Relaxed crystal structures

ScTi4N6 (Cmcm), relaxed in r2SCAN:
{"group": "Cmcm", "cell": {"a": 2.95, "b": 9.86, "c": 15.242}, "sites": [["Sc", "4c", 0, 0.147, 0.25], ["Ti", "8f", 0, 0.109, 0.6373], ["Ti", "8f", 0, 0.3705, 0.55], ["N", "4a", 0, 0, 0], ["N", "4c", 0, 0.8091, 0.25], ["N", "8f", 0, 0.2685, 0.0832], ["N", "8f", 0, 0.465, 0.6605]]}

ScTi4N6 (C2/m), relaxed in r2SCAN:
{"group": "C2/m", "cell": {"a": 5.197, "b": 9.095, "c": 5.167, "beta": 109.88}, "sites": [["Sc", "2c", 0, 0, 0.5], ["Ti", "4g", 0, 0.1696, 0], ["Ti", "4h", 0, 0.3396, 0.5], ["N", "4i", 0.2471, 0, 0.2533], ["N", "8j", 0.258, 0.3184, 0.2541]]}

YTa2N4 (Pnma), relaxed in r2SCAN:
{"group": "Pnma", "cell": {"a": 9.528, "b": 3.095, "c": 11.123}, "sites": [["Y", "4c", 0.7559, 0.25, 0.6567], ["Ta", "4c", 0.4183, 0.25, 0.1034], ["Ta", "4c", 0.4307, 0.25, 0.6092], ["N", "4c", 0.2078, 0.25, 0.1679], ["N", "4c", 0.1215, 0.25, 0.4728], ["N", "4c", 0.526, 0.25, 0.7814], ["N", "4c", 0.4165, 0.25, 0.4256]]}

HfTaN (P-3m1), relaxed in r2SCAN:
{"group": "P-3m1", "cell": {"a": 3.151, "c": 9.974}, "sites": [["Hf", "2d", "1/3", "2/3", 0.132], ["Ta", "2d", "1/3", "2/3", 0.622], ["N", "1a", 0, 0, 0], ["N", "1b", 0, 0, 0.5]]}
